Relaxed structures from a DFT study of (benzene)(1,3-cyclohexadiene)ruthenium adsorbed on Ru(0001), with a quarter layer of O in hcp hollows (2×2)

They can include metastable forms and reference structures, such as a clean host or a free molecule. Learned potentials proposed many of the starting structures, and made any amorphous part.

A slab (C12H14O4Ru65), relaxed in r2SCAN+rVV10 with the first 32 atoms held:
95
Lattice="10.788 0 0 -5.394 9.3427 0 0 0 28" pbc="T T F"
Ru 0 1.557 5
Ru 2.697 1.557 5
Ru 5.394 1.557 5
Ru 8.091 1.557 5
Ru -1.349 3.893 5
Ru 1.349 3.893 5
Ru 4.045 3.893 5
Ru 6.743 3.893 5
Ru -2.697 6.229 5
Ru 0 6.229 5
Ru 2.697 6.229 5
Ru 5.394 6.229 5
Ru -4.045 8.564 5
Ru -1.349 8.564 5
Ru 1.349 8.564 5
Ru 4.045 8.564 5
Ru 1.349 0.779 7.126
Ru 4.045 0.779 7.126
Ru 6.743 0.779 7.126
Ru 9.44 0.779 7.126
Ru 0 3.114 7.126
Ru 2.697 3.114 7.126
Ru 5.394 3.114 7.126
Ru 8.091 3.114 7.126
Ru -1.349 5.45 7.126
Ru 1.349 5.45 7.126
Ru 4.045 5.45 7.126
Ru 6.743 5.45 7.126
Ru -2.697 7.786 7.126
Ru 0 7.786 7.126
Ru 2.697 7.786 7.126
Ru 5.394 7.786 7.126
Ru 0.007 1.552 9.216
Ru 5.4 1.554 9.213
Ru -2.691 6.226 9.216
Ru 2.705 6.225 9.215
Ru 2.705 1.531 9.271
Ru 8.096 1.528 9.272
Ru -1.32 3.903 9.268
Ru 1.324 3.906 9.266
Ru 4.073 3.903 9.274
Ru 6.719 3.906 9.27
Ru 0.004 6.199 9.267
Ru 5.4 6.201 9.27
Ru -4.019 8.572 9.271
Ru -1.372 8.579 9.269
Ru 1.377 8.576 9.271
Ru 4.022 8.577 9.266
Ru 2.696 3.116 11.266
Ru 8.092 3.113 11.266
Ru 0.002 7.787 11.264
Ru 5.406 7.778 11.314
Ru 1.436 0.746 11.352
Ru 3.971 0.736 11.363
Ru 6.824 0.732 11.365
Ru 9.358 0.749 11.355
Ru -0.001 3.204 11.362
Ru 5.394 3.202 11.365
Ru -1.261 5.4 11.36
Ru 1.267 5.405 11.358
Ru 4.122 5.392 11.359
Ru 6.673 5.394 11.357
Ru -2.681 7.878 11.357
Ru 2.681 7.874 11.354
O 0 1.561 12.502
O 5.401 1.555 12.504
O -2.681 6.225 12.487
O 2.681 6.231 12.495
H 4.792 8.216 13.073
C 5.581 7.675 13.703
H 1.436 0.135 14.014
H 4.276 6.014 14.14
H 6.675 4.988 14.35
H 8.353 1.104 14.402
C -4.235 8.495 14.382
C 5.176 6.522 14.472
H 1.911 8.213 14.775
C 6.225 5.644 15.109
C 8.595 0.54 15.298
H -2.505 6.302 15.372
Ru 4.795 8.348 15.547
C 2.593 8.616 15.515
C -3.815 7.973 15.636
H 5.732 4.984 15.828
C -3.498 6.502 15.797
H -0.788 2.005 16.057
C 9.519 1.052 16.235
H -3.223 8.648 16.25
C 2.932 7.853 16.66
H 2.501 6.869 16.793
H -3.437 6.262 16.861
C 9.902 0.256 17.339
C 3.899 8.329 17.573
H -0.108 0.604 18.007
H 4.195 7.729 18.422

A slab (C12H14O4Ru65), relaxed in r2SCAN+rVV10 with the first 32 atoms held:
95
Lattice="10.788 0 0 -5.394 9.3427 0 0 0 28" pbc="T T F"
Ru 0 1.557 5
Ru 2.697 1.557 5
Ru 5.394 1.557 5
Ru 8.091 1.557 5
Ru -1.349 3.893 5
Ru 1.349 3.893 5
Ru 4.045 3.893 5
Ru 6.743 3.893 5
Ru -2.697 6.229 5
Ru 0 6.229 5
Ru 2.697 6.229 5
Ru 5.394 6.229 5
Ru -4.045 8.564 5
Ru -1.349 8.564 5
Ru 1.349 8.564 5
Ru 4.045 8.564 5
Ru 1.349 0.779 7.126
Ru 4.045 0.779 7.126
Ru 6.743 0.779 7.126
Ru 9.44 0.779 7.126
Ru 0 3.114 7.126
Ru 2.697 3.114 7.126
Ru 5.394 3.114 7.126
Ru 8.091 3.114 7.126
Ru -1.349 5.45 7.126
Ru 1.349 5.45 7.126
Ru 4.045 5.45 7.126
Ru 6.743 5.45 7.126
Ru -2.697 7.786 7.126
Ru 0 7.786 7.126
Ru 2.697 7.786 7.126
Ru 5.394 7.786 7.126
Ru 0.007 1.552 9.215
Ru 5.4 1.554 9.213
Ru -2.692 6.225 9.217
Ru 2.705 6.225 9.216
Ru 2.702 1.528 9.274
Ru 8.095 1.527 9.271
Ru -1.321 3.904 9.267
Ru 1.325 3.908 9.266
Ru 4.072 3.9 9.271
Ru 6.718 3.906 9.269
Ru 0.005 6.199 9.268
Ru 5.401 6.202 9.271
Ru -4.018 8.573 9.27
Ru -1.372 8.579 9.27
Ru 1.377 8.575 9.271
Ru 4.022 8.579 9.266
Ru 2.696 3.114 11.266
Ru 8.091 3.113 11.264
Ru 0.002 7.786 11.266
Ru 5.407 7.779 11.314
Ru 1.437 0.742 11.36
Ru 3.97 0.735 11.365
Ru 6.823 0.731 11.365
Ru 9.355 0.749 11.354
Ru -0.002 3.208 11.358
Ru 5.394 3.2 11.363
Ru -1.261 5.4 11.36
Ru 1.27 5.406 11.361
Ru 4.118 5.391 11.352
Ru 6.671 5.391 11.358
Ru -2.683 7.874 11.357
Ru 2.682 7.872 11.355
O -0.01 1.571 12.494
O 5.399 1.553 12.505
O -2.686 6.217 12.488
O 2.694 6.226 12.501
H 4.717 8.094 13.071
C 5.579 7.685 13.704
H 4.644 5.702 14.016
H 0.968 0.306 14.139
C 5.354 6.435 14.385
H -2.335 8.086 14.355
H 1.793 8.261 14.497
C -4.415 8.615 14.473
H 8.433 1.079 14.613
C -3.13 8.148 15.112
C 2.433 8.469 15.349
C 8.524 0.362 15.421
H -2.676 6.036 15.373
Ru 4.602 8.032 15.548
C 6.013 6.338 15.642
C -3.341 6.796 15.801
H -2.807 8.906 15.831
H 5.723 5.489 16.258
H 2.052 6.57 16.326
C 2.573 7.517 16.386
C 9.409 0.612 16.494
H -0.8 1.527 16.505
H -3.1 6.864 16.865
C 3.488 7.76 17.435
C 4.213 8.983 17.506
H 3.667 6.992 18.177
H 4.915 9.158 18.309

A slab (C12H14O4Ru65), relaxed in r2SCAN+rVV10 with the first 32 atoms held:
95
Lattice="10.788 0 0 -5.394 9.3427 0 0 0 28" pbc="T T F"
Ru 0 1.557 5
Ru 2.697 1.557 5
Ru 5.394 1.557 5
Ru 8.091 1.557 5
Ru -1.349 3.893 5
Ru 1.349 3.893 5
Ru 4.045 3.893 5
Ru 6.743 3.893 5
Ru -2.697 6.229 5
Ru 0 6.229 5
Ru 2.697 6.229 5
Ru 5.394 6.229 5
Ru -4.045 8.564 5
Ru -1.349 8.564 5
Ru 1.349 8.564 5
Ru 4.045 8.564 5
Ru 1.349 0.779 7.126
Ru 4.045 0.779 7.126
Ru 6.743 0.779 7.126
Ru 9.44 0.779 7.126
Ru 0 3.114 7.126
Ru 2.697 3.114 7.126
Ru 5.394 3.114 7.126
Ru 8.091 3.114 7.126
Ru -1.349 5.45 7.126
Ru 1.349 5.45 7.126
Ru 4.045 5.45 7.126
Ru 6.743 5.45 7.126
Ru -2.697 7.786 7.126
Ru 0 7.786 7.126
Ru 2.697 7.786 7.126
Ru 5.394 7.786 7.126
Ru 0.006 1.553 9.213
Ru 5.402 1.552 9.215
Ru -2.689 6.225 9.214
Ru 2.702 6.226 9.218
Ru 2.702 1.527 9.271
Ru 8.097 1.528 9.271
Ru -1.32 3.901 9.271
Ru 1.322 3.908 9.268
Ru 4.074 3.903 9.268
Ru 6.718 3.907 9.266
Ru 0.006 6.203 9.276
Ru 5.399 6.199 9.269
Ru -4.018 8.575 9.27
Ru -1.371 8.578 9.272
Ru 1.374 8.571 9.275
Ru 4.019 8.579 9.269
Ru 2.697 3.115 11.264
Ru 8.09 3.115 11.265
Ru 0.002 7.788 11.312
Ru 5.393 7.786 11.265
Ru 1.43 0.732 11.36
Ru 3.961 0.745 11.357
Ru 6.83 0.742 11.356
Ru 9.365 0.737 11.363
Ru 0 3.199 11.364
Ru 5.393 3.203 11.36
Ru -1.271 5.393 11.354
Ru 1.276 5.395 11.359
Ru 4.132 5.398 11.361
Ru 6.663 5.405 11.36
Ru -2.707 7.871 11.353
Ru 2.708 7.874 11.362
O 0.008 1.551 12.504
O 5.392 1.558 12.496
O -2.696 6.22 12.492
O 2.704 6.209 12.489
H -0.46 8.254 13.23
H -0.691 5.761 13.967
H -3.83 8.053 13.956
H 2.211 8.143 13.95
C 0.078 7.862 14.135
H 6.694 0.266 14.281
H 2.691 0.868 14.4
C 1.367 8.546 14.528
C -0.214 6.525 14.573
C -3.445 8.258 14.949
C 2.586 0.149 15.207
H 6.849 6.297 15.731
Ru -1.37 7.865 15.744
C 0.08 6.309 15.947
C -3.494 7.259 15.951
C 1.623 8.348 16.03
H 2.616 7.906 16.194
H -0.174 5.374 16.434
C 3.144 0.424 16.478
H 1.625 9.313 16.543
C 0.556 7.467 16.639
H 3.649 1.361 16.667
C -2.987 7.54 17.246
C -2.347 8.776 17.493
H 0.587 7.394 17.725
H -3.018 6.783 18.02
H -1.885 8.952 18.457

A slab (C12H14O4Ru65), relaxed in rev-vdW-DF2 with the first 32 atoms held:
95
Lattice="10.8452 0 0 -5.4226 9.3922 0 0 0 28.1484" pbc="T T F"
Ru 0 1.565 5.027
Ru 2.711 1.565 5.027
Ru 5.423 1.565 5.027
Ru 8.134 1.565 5.027
Ru -1.356 3.914 5.027
Ru 1.356 3.914 5.027
Ru 4.066 3.914 5.027
Ru 6.779 3.914 5.027
Ru -2.711 6.262 5.027
Ru 0 6.262 5.027
Ru 2.711 6.262 5.027
Ru 5.423 6.262 5.027
Ru -4.066 8.609 5.027
Ru -1.356 8.609 5.027
Ru 1.356 8.609 5.027
Ru 4.066 8.609 5.027
Ru 1.356 0.783 7.164
Ru 4.066 0.783 7.164
Ru 6.779 0.783 7.164
Ru 9.49 0.783 7.164
Ru 0 3.131 7.164
Ru 2.711 3.131 7.164
Ru 5.423 3.131 7.164
Ru 8.134 3.131 7.164
Ru -1.356 5.479 7.164
Ru 1.356 5.479 7.164
Ru 4.066 5.479 7.164
Ru 6.779 5.479 7.164
Ru -2.711 7.827 7.164
Ru 0 7.827 7.164
Ru 2.711 7.827 7.164
Ru 5.423 7.827 7.164
Ru 2.715 1.539 9.32
Ru 8.138 1.537 9.317
Ru 0.006 1.561 9.265
Ru 5.428 1.563 9.265
Ru -1.33 3.924 9.314
Ru 1.333 3.927 9.313
Ru 4.091 3.921 9.317
Ru 6.755 3.927 9.315
Ru 0.004 6.235 9.315
Ru 5.428 6.238 9.319
Ru -2.707 6.258 9.267
Ru 2.718 6.258 9.266
Ru -4.042 8.618 9.319
Ru -1.378 8.623 9.317
Ru 1.382 8.62 9.318
Ru 4.046 8.623 9.315
Ru 2.71 3.131 11.328
Ru 8.134 3.129 11.326
Ru 0.001 7.827 11.328
Ru 1.442 0.748 11.417
Ru 3.993 0.741 11.424
Ru 6.857 0.737 11.423
Ru 9.407 0.756 11.413
Ru -0.002 3.222 11.418
Ru 5.421 3.215 11.422
Ru -1.271 5.431 11.42
Ru 1.278 5.437 11.421
Ru 4.137 5.421 11.411
Ru 6.709 5.421 11.416
Ru 5.435 7.822 11.38
Ru -2.698 7.913 11.415
Ru 2.694 7.911 11.414
O -0.009 1.579 12.563
O 5.427 1.561 12.571
O -2.702 6.251 12.555
O 2.707 6.261 12.568
H 4.73 8.146 13.158
C 5.593 7.732 13.799
H 4.666 5.728 14.088
H 0.949 0.31 14.252
C 5.376 6.468 14.468
H -2.364 8.144 14.452
H 2.036 9.131 14.464
C -4.455 8.657 14.573
C -3.166 8.191 15.214
H 9.085 1.462 15.272
H -2.693 6.068 15.447
C 2.578 8.967 15.4
C 6.043 6.357 15.723
H 1.755 6.976 15.725
Ru 4.615 8.052 15.658
C 8.92 0.558 15.861
C -3.369 6.825 15.888
H -2.847 8.948 15.948
C 2.419 7.751 16.11
H 5.756 5.497 16.34
H -3.124 6.88 16.96
C 9.653 0.347 17.068
C 3.204 7.514 17.27
H -0.48 1.098 17.411
H 3.142 6.551 17.779
C 4.088 8.522 17.772
H 4.687 8.329 18.662

A slab (C12H14O4Ru65), relaxed in vdW-DF2 with the first 32 atoms held:
95
Lattice="11.1785 0 0 -5.5893 9.6809 0 0 0 29.0136" pbc="T T F"
Ru 0 1.613 5.181
Ru 2.795 1.613 5.181
Ru 5.589 1.613 5.181
Ru 8.384 1.613 5.181
Ru -1.398 4.034 5.181
Ru 1.398 4.034 5.181
Ru 4.191 4.034 5.181
Ru 6.987 4.034 5.181
Ru -2.795 6.455 5.181
Ru 0 6.455 5.181
Ru 2.795 6.455 5.181
Ru 5.589 6.455 5.181
Ru -4.191 8.874 5.181
Ru -1.398 8.874 5.181
Ru 1.398 8.874 5.181
Ru 4.191 8.874 5.181
Ru 1.398 0.807 7.384
Ru 4.191 0.807 7.384
Ru 6.987 0.807 7.384
Ru 9.782 0.807 7.384
Ru 0 3.227 7.384
Ru 2.795 3.227 7.384
Ru 5.589 3.227 7.384
Ru 8.384 3.227 7.384
Ru -1.398 5.647 7.384
Ru 1.398 5.647 7.384
Ru 4.191 5.647 7.384
Ru 6.987 5.647 7.384
Ru -2.795 8.068 7.384
Ru 0 8.068 7.384
Ru 2.795 8.068 7.384
Ru 5.589 8.068 7.384
Ru 0.007 1.61 9.543
Ru 5.595 1.611 9.542
Ru -2.789 6.451 9.544
Ru 2.801 6.451 9.543
Ru 2.8 1.581 9.608
Ru 8.388 1.58 9.608
Ru -1.366 4.048 9.608
Ru 4.223 4.047 9.61
Ru 1.368 4.051 9.604
Ru 6.957 4.051 9.606
Ru 0.004 6.42 9.608
Ru 5.594 6.417 9.607
Ru -4.159 8.888 9.606
Ru -1.427 8.892 9.605
Ru 1.429 8.888 9.608
Ru 4.161 8.891 9.603
Ru 2.793 3.228 11.668
Ru 8.383 3.228 11.668
Ru -0.001 8.069 11.668
Ru 5.589 8.065 11.678
Ru 1.499 0.762 11.771
Ru 4.106 0.758 11.781
Ru 7.082 0.752 11.78
Ru 9.688 0.767 11.769
Ru -0.001 3.33 11.78
Ru 5.589 3.327 11.782
Ru -1.3 5.591 11.782
Ru 1.308 5.598 11.78
Ru 4.285 5.583 11.775
Ru 6.902 5.589 11.777
Ru -2.786 8.171 11.772
Ru 2.784 8.17 11.772
O 0.007 1.608 12.913
O 5.599 1.608 12.917
O -2.79 6.454 12.905
O 2.801 6.453 12.909
H 5.277 8.468 13.76
C 5.692 8.09 14.709
H -3.913 9.556 14.864
H 8.403 1.255 14.962
H 4.042 6.687 15.103
H -0.563 2.32 15.428
C -4.366 8.7 15.358
C 4.956 7.128 15.48
H -2.761 7.276 15.514
C 8.894 1.085 15.912
C 10.146 1.705 16.184
C -3.423 7.832 16.191
Ru 4.888 9.111 16.414
H 1.771 9.42 16.663
C 5.445 6.951 16.813
H -2.784 8.475 16.802
C 8.303 0.227 16.876
H 7.277 5.817 16.917
C 6.947 6.852 17.089
C -0.38 1.483 17.434
H 4.811 6.391 17.495
H 0.575 1.953 17.632
H -4.048 7.063 18.146
C 3.396 9.642 18.094
C 10.223 0.615 18.394
H 2.972 8.948 18.807
H 10.725 0.426 19.332
